Relaxed surfaces of Pd16S7 (I-43m)

Miller indices refer to the conventional cell with roughly a = 8.9 Å. A slab's termination, or an adsorbate's site, needn't be the most stable one. Unless it was free, the lattice is the bulk crystal's, which may come from another functional.

A (111) slab with O added as an adsorbate (1 O, 64 Pd and 28 S atoms), relaxed in RPBE with the first 44 atoms held:
93
Lattice="12.9116 0 0 6.4558 11.1817 0 0 0 25.5707" pbc="T T F"
S 0 0 6.097
Pd 6.456 3.727 6.966
Pd 12.912 1.88 7.444
Pd 8.084 10.242 7.444
Pd 17.739 10.242 7.444
S 6.456 1.43 7.801
S 4.466 4.876 7.801
S 8.446 4.876 7.801
Pd 2.631 1.519 8.334
Pd 10.281 1.519 8.334
Pd 10.654 4.354 8.262
Pd 15.169 4.354 8.262
Pd 9.097 7.05 8.262
Pd 16.726 7.05 8.262
Pd 6.456 8.144 8.334
Pd 11.355 10.96 8.262
Pd 14.468 10.96 8.262
S 12.912 3.836 8.584
S 12.912 7.454 8.591
S 9.777 9.264 8.584
S 16.046 9.264 8.584
Pd 4.979 2.875 9.274
Pd 7.932 2.875 9.274
Pd 6.456 5.432 9.274
Pd 0 0 9.499
Pd 11.311 6.531 9.97
Pd 14.512 6.531 9.97
Pd 12.912 9.302 9.97
S 2.033 1.174 10.477
S 10.879 1.174 10.477
S 6.456 8.834 10.477
Pd 4.279 0.623 10.867
Pd 8.632 0.623 10.867
Pd 2.679 3.395 10.867
Pd 10.233 3.395 10.867
Pd 12.912 4.361 10.889
Pd 4.855 7.164 10.867
Pd 8.056 7.164 10.867
Pd 10.233 9.001 10.889
Pd 15.59 9.001 10.889
S 6.456 3.727 11.161
S 6.456 0 11.307
S 3.228 5.591 11.307
S 9.684 5.591 11.307
Pd 12.887 1.739 11.885
Pd 17.862 10.333 11.897
Pd 7.981 10.351 11.904
Pd 12.91 7.473 12.367
Pd 4.867 2.799 12.574
Pd 8.075 2.855 12.589
Pd 6.416 5.579 12.563
S 12.851 5.014 13.087
S 10.846 8.737 13.077
S 15.015 8.686 13.083
Pd 6.472 0.555 13.49
Pd 14.522 3.448 13.509
Pd 8.637 8.077 13.484
S 12.921 0.037 13.592
Pd 11.259 3.407 13.617
Pd 3.588 5.418 13.595
Pd 9.321 5.357 13.599
Pd 17.202 8.101 13.587
Pd 10.29 10.917 13.636
Pd 15.538 10.902 13.567
S 6.487 7.384 14.045
S 3.327 1.989 14.109
S 9.512 1.914 14.189
Pd 11.212 7.079 14.747
Pd 14.035 6.118 14.805
Pd 13.586 8.998 14.925
Pd 13.192 1.667 15.216
Pd 7.826 10.169 15.157
Pd 17.817 10.579 15.178
Pd 6.691 5.561 15.424
Pd 7.855 2.83 15.49
Pd 4.754 3.163 15.496
S 16.048 5.566 15.936
S 9.723 5.655 15.938
Pd 6.038 0.862 16.144
Pd 3.083 0.93 16.221
Pd 10.631 2.02 16.225
Pd 11.809 4.645 16.153
Pd 15.984 7.862 16.175
Pd 5.893 8.201 16.168
Pd 11.042 9.57 16.206
Pd 14.693 3.729 16.325
Pd 8.787 7.756 16.269
O 6.421 3.851 16.457
Pd 15.291 10.82 16.461
S 13.179 10.044 16.939
S 12.691 2.777 17.218
S 17.168 9.603 17.196
S 8.995 9.989 17.159

A (100) slab (48 Pd and 21 S atoms), relaxed in r2SCAN with the first 26 atoms held:
69
Lattice="8.9864 0 0 0 8.9864 0 0 0 27.7597" pbc="T T F"
S 0 0 11.633
S 4.493 0 11.633
S 0 4.493 11.633
Pd 7.466 1.521 12.375
Pd 1.521 7.466 12.375
Pd 3.452 3.452 12.674
Pd 5.534 5.534 12.674
S 5.897 3.089 13.037
S 3.089 5.897 13.037
Pd 2.972 0.742 13.154
Pd 0.742 2.972 13.154
Pd 8.245 6.014 13.154
Pd 6.014 8.245 13.154
Pd 5.235 1.521 14.606
Pd 7.466 3.752 14.606
Pd 1.521 5.235 14.606
Pd 3.752 7.466 14.606
S 1.404 1.404 14.723
S 7.583 7.583 14.723
Pd 7.945 1.041 15.085
Pd 1.041 7.945 15.085
Pd 2.972 2.972 15.385
Pd 6.014 6.014 15.385
S 4.493 0 16.126
S 0 4.493 16.126
S 4.493 4.493 16.126
S 5.128 5.128 7.481
Pd 5.952 3.048 7.991
Pd 3.048 5.952 7.991
Pd 0.96 0.96 8.377
S 7.578 1.378 8.431
S 1.378 7.578 8.431
Pd 8.016 8.016 8.392
Pd 7.312 5.319 8.726
Pd 5.319 7.312 8.726
Pd 3.695 1.632 8.776
Pd 1.632 3.695 8.776
Pd 6.007 0.737 10.057
Pd 8.236 2.967 10.06
Pd 0.737 6.007 10.057
Pd 2.967 8.236 10.06
S 3.104 3.104 10.316
S 5.892 5.892 10.421
Pd 5.574 3.442 10.636
Pd 3.442 5.574 10.636
Pd 1.545 1.545 10.944
Pd 7.451 7.451 10.943
Pd 6.053 2.954 16.826
Pd 2.954 6.053 16.826
Pd 7.931 7.931 17.1
Pd 0.95 0.95 17.393
S 7.491 1.307 17.604
Pd 3.724 1.592 17.591
Pd 1.592 3.724 17.591
S 1.307 7.491 17.604
Pd 7.512 5.258 17.718
Pd 5.258 7.512 17.718
Pd 8.364 2.78 19.101
S 3.393 3.393 19.058
Pd 2.78 8.364 19.101
Pd 5.86 0.836 19.19
Pd 0.836 5.86 19.19
Pd 5.67 3.661 19.404
Pd 3.661 5.67 19.404
S 6.025 6.025 19.364
Pd 7.603 7.603 19.683
Pd 2.014 2.014 20.148
S 3.969 0.612 20.554
S 0.612 3.969 20.554

A (321) slab (80 Pd and 35 S atoms), relaxed in r2SCAN with the first 42 atoms held:
115
Lattice="7.7825 0 0 -2.5942 19.4129 0 0 0 26.6683" pbc="T T F"
Pd 4.587 10.772 11.211
Pd 3.922 5.881 11.347
Pd 1.328 10.749 11.33
Pd -0.601 5.767 11.387
Pd 3.004 17.213 11.367
Pd 0.41 13.385 11.527
Pd -2.166 19.33 11.744
Pd 1.803 4.16 11.943
S 5.351 4.16 11.943
S 2.594 13.866 11.943
S 0.811 17.073 12.094
Pd 5.616 7.883 12.323
Pd 3.022 8.903 12.577
S 0.811 1.994 12.694
Pd 3.004 1.295 12.936
S 5.188 0.693 13.144
S 0 10.4 13.144
Pd 3.022 12.001 13.173
Pd 3.922 15.263 13.153
Pd -0.601 15.354 13.232
Pd 0.428 8.173 13.332
Pd 5.616 13.041 13.316
S 0.811 5.893 13.444
Pd 7.181 3.839 13.613
Pd 3.922 3.816 13.732
Pd 3.922 18.361 13.749
Pd 5.598 10.28 13.769
Pd -0.601 18.246 13.789
Pd 3.004 6.452 13.929
Pd 0.428 12.397 14.145
S 5.188 6.933 14.345
Pd 1.803 16.64 14.345
S 5.351 16.64 14.345
S 3.405 10.14 14.496
Pd 0.428 0.95 14.725
Pd 5.616 1.969 14.978
S 0.811 14.473 15.096
Pd 3.004 13.774 15.338
S 2.594 3.467 15.546
S 5.188 13.173 15.546
Pd 5.616 5.068 15.575
Pd 6.516 8.329 15.554
S 3.186 15.947 7.904
Pd 0.431 3.371 8.047
S 5.022 5.033 8.029
Pd 5.383 15.217 8.242
S -0.232 14.536 8.3
Pd 4.32 17.916 8.409
Pd 5.583 2.878 8.463
Pd 1.31 9.792 8.473
Pd 0.225 6.273 8.561
S 6.178 0.664 8.672
Pd 2.779 7.43 8.66
Pd 4.279 9.689 8.732
Pd 1.144 12.814 8.908
Pd 1.725 17.49 8.86
Pd 2.983 4.708 9.019
Pd 0.639 0.895 9.104
Pd -0.98 17.636 9.129
Pd 5.462 6.943 9.181
Pd 4.514 12.666 9.18
S 2.857 1.305 9.295
S 2.701 11.213 9.444
Pd -0.887 11.02 9.661
S 0.854 4.578 9.825
Pd 2.937 14.783 9.866
S 5.974 8.928 10.224
Pd 0.35 15.667 10.242
Pd 0.35 8.218 10.511
Pd 3.977 2.748 10.7
Pd 7.247 2.876 10.728
S 5.182 17.366 10.683
S 2.514 7.577 10.83
Pd 0.519 19.019 10.809
Pd 5.682 0.645 10.929
Pd 5.557 15.121 10.934
S 5.987 12.84 11.041
Pd 2.075 8.475 15.546
Pd 3.022 1.208 15.687
Pd 0.457 6.107 15.79
S 0.879 18.377 15.799
Pd -0.59 16.35 16
Pd -1.316 11.356 16.069
Pd 0.449 3.349 16.24
Pd 2.082 11.309 16.181
Pd 3.94 16.275 16.169
Pd 3.07 19.008 16.346
Pd 3.086 5.466 16.472
S 0.263 9.697 16.547
S 0.066 0.131 16.874
S 6.03 3.188 16.909
Pd 4.338 9.57 17.227
Pd 0.363 13.288 17.154
Pd 5.639 14.449 17.363
S 3.624 7.404 17.574
Pd 4.549 1.624 17.91
Pd 5.844 6.994 17.87
S 2.591 15.765 17.937
Pd -2.094 17.606 17.949
Pd 1.537 1.514 18.028
Pd 0.511 18.57 17.992
S 0.267 6.411 18.11
Pd 2.981 13.553 18.092
Pd 1.545 8.341 18.292
Pd 4.689 4.359 18.395
S 3.126 11.267 18.367
Pd 0.433 15.812 18.441
Pd 1.587 4.539 18.545
Pd -0.852 9.686 18.492
Pd 5.308 11.964 18.53
Pd 3.079 17.761 18.713
S -0.274 11.949 18.941
S 3.033 2.858 19.151
S -1.725 15.738 19.215
Pd 3.351 6.387 19.51

A (211) slab (48 Pd and 21 S atoms), relaxed in r2SCAN with the first 28 atoms held:
69
Lattice="7.7825 0 0 0 12.7087 0 0 0 25.5159" pbc="T T F"
S 0.811 4.369 10.809
S 0.811 8.34 10.809
S 3.405 0 11.039
Pd 3.004 3.728 11.179
Pd 3.004 8.981 11.179
Pd 7.181 6.354 11.363
S 5.188 3.177 11.497
Pd 3.922 6.354 11.484
S 5.188 9.532 11.497
Pd 6.516 1.578 12.42
Pd 6.516 11.131 12.42
Pd 1.993 1.473 12.481
Pd 1.993 11.236 12.481
Pd 0.428 3.728 13
Pd 0.428 8.981 13
Pd 5.616 4.777 13.057
Pd 5.616 7.932 13.057
S 0.163 0 13.331
Pd 4.398 0 13.331
S 2.594 6.354 13.331
Pd 3.022 4.204 13.937
Pd 3.022 8.505 13.937
Pd 0.41 6.354 13.967
S 3.405 1.985 14.477
S 3.405 10.723 14.477
S 5.999 6.354 14.707
Pd 5.598 2.626 14.847
Pd 5.598 10.083 14.847
S 5.927 1.944 7.166
S 5.927 10.765 7.166
Pd 0.281 2.593 7.649
Pd 0.281 10.115 7.649
S 2.447 3.199 7.748
S 2.447 9.51 7.748
Pd 4.939 0 7.811
Pd 1.059 0 7.983
Pd 3.796 4.755 8.71
Pd 3.796 7.954 8.71
Pd 7.114 4.858 9.055
Pd 7.114 7.851 9.055
Pd 2.982 1.573 9.296
Pd 5.524 2.658 9.289
Pd 5.524 10.051 9.289
Pd 2.982 11.136 9.296
S 5.26 6.354 9.515
Pd 1.77 6.354 9.779
S 0.016 0 9.893
Pd 0.44 2.16 10.306
Pd 0.44 10.548 10.306
Pd 5.6 0 10.373
Pd 2.076 0 15.048
Pd 6.574 0 15.243
S 0.011 3.269 15.244
S 0.011 9.44 15.244
Pd 4.535 4.951 16.116
Pd 4.535 7.757 16.116
Pd 1.432 4.861 16.156
Pd 1.432 7.848 16.156
Pd 3.076 2.617 16.593
Pd 3.076 10.091 16.593
Pd 0.52 1.616 16.69
Pd 6.96 6.354 16.709
Pd 0.52 11.093 16.69
S 5.266 0 17.13
S 2.937 6.354 17.076
Pd 5.708 2.135 17.442
Pd 5.708 10.574 17.442
Pd 3.092 0 17.544
S 0.921 0 18.27

A (110) slab (32 Pd and 14 S atoms), relaxed in r2SCAN with the first 19 atoms held:
46
Lattice="7.7825 0 0 -2.5942 7.3374 0 0 0 25.5162" pbc="T T F"
Pd 6.516 2.758 10.444
Pd 0.428 7.063 10.444
Pd 1.993 2.819 10.549
S 0 0 12.022
Pd 5.598 0.636 12.022
S 3.405 1.376 12.022
S 0.163 3.669 12.022
Pd 4.398 3.669 12.022
Pd 1.993 5.369 12.022
Pd -1.266 5.49 12.022
Pd 1.993 2.819 13.494
Pd 6.516 2.758 13.599
Pd 0.428 7.063 13.599
S 3.405 4.815 14.007
Pd 0.428 0.605 14.172
Pd 5.598 5.185 14.648
Pd 3.022 7.006 14.648
S 5.188 1.834 15.199
S 0 5.503 15.199
Pd 4.634 6.554 7.285
Pd 5.625 3.487 7.441
Pd 1.412 6.466 7.441
S 0.784 1.109 7.619
Pd 3.06 4.327 7.991
Pd 2.972 1.527 8.273
Pd 0.449 3.311 8.273
S 5.136 1.847 8.824
S 0.03 5.458 8.824
Pd 5.623 5.258 9.44
Pd 3.083 7.054 9.44
Pd 0.461 0.651 9.884
S 3.43 4.851 10.139
Pd 3.002 1.494 15.724
Pd 0.408 3.329 15.724
Pd 2.938 4.155 16.25
S 0.805 1.139 16.368
Pd 5.575 3.451 16.811
Pd 1.395 6.406 16.811
Pd 4.442 6.282 17.026
Pd 7.053 1.568 18.034
Pd -0.872 7.173 18.034
Pd 3.876 1.715 18.278
Pd 0.325 4.226 18.278
S 2.469 3.492 18.424
S 5.976 5.069 18.416
S 2.787 7.324 18.416
